AgAl3Sb2Te2 (P-4m2)

AgAl3Sb2Te2 was modelled from AgAl3As2Te2 (P-4m2; itself a constructed crystal) by replacing As by Sb.

We optimised the atoms and lattice with plane-wave r2SCAN in our DFT code, keeping the symmetry. We then ran the hybrid HSE06 (VASP) on the result. For comparison we relaxed it with PBEsol (VASP).

Computing times, on virtual CPUs of a shared AMD EPYC server
Method | k-points | One run
r2SCAN (our DFT code) | 6×6×2 | 46 s on 1 CPU
PBEsol (VASP) | 6×6×2 | not given
MGGAC (VASP) | 6×6×2 | not given
HSE06 (VASP) | 4×4×1 | not given
DSH (VASP) | 4×4×1 | not given
One run is the wall time to compute the 8-atom cell from scratch, at fixed geometry with those k-points, plus any analysis of its bands, orbitals and charges, which differs between methods. One run of DSH (VASP) leaves out the run for its permittivity.

Spin-orbit coupling is left out of the properties listed below, though the crystal holds Sb and Te. For the thermal conductivity, force constants were fitted to randomly displaced supercells, with k-meshes of their own, for the phonons' Boltzmann equation with three-phonon, four-phonon and isotope scattering. The crystal is perfect, ordered and at its 0 K volume, and conduction and scattering by electrons are left out. With r2SCAN or PBEsol, half of about 90 measured crystals came within a fifth and nine in ten within a factor of 2, not counting the softest and most anharmonic, for which no value is given. A learned potential lacks long-range dipole forces, and is typically 10 to 25% from DFT.

Tetragonal, P-4m2 (No. 115), with a = 4.355 Å, c = 12.718 Å
Al 1d (0, 0, 1/2), 2f (1/2, 1/2, 0.2575)
Sb 2g (0, 1/2, 0.3783)
Ag 1a (0, 0, 0)
Te 2g (1/2, 0, 0.1365)

Property | Method and value
Band gap (eV) | r2SCAN gives 1.25, HSE06 gives 1.56, PBEsol gives 0.75
Formation energy (eV/atom) | r2SCAN gives −0.338, PBEsol gives −0.187
Volume per atom (Å³) | r2SCAN gives 30.15, PBEsol gives 29.69
Mean lattice thermal conductivity at 300 K (W/(m K)) | r2SCAN gives 3.95
Bulk modulus (GPa) | PBEsol gives 52

In r2SCAN the gap is direct; the valence edge is mainly Te p and Sb p.

At 0 K, r2SCAN finds no imaginary vibration at the zone centre.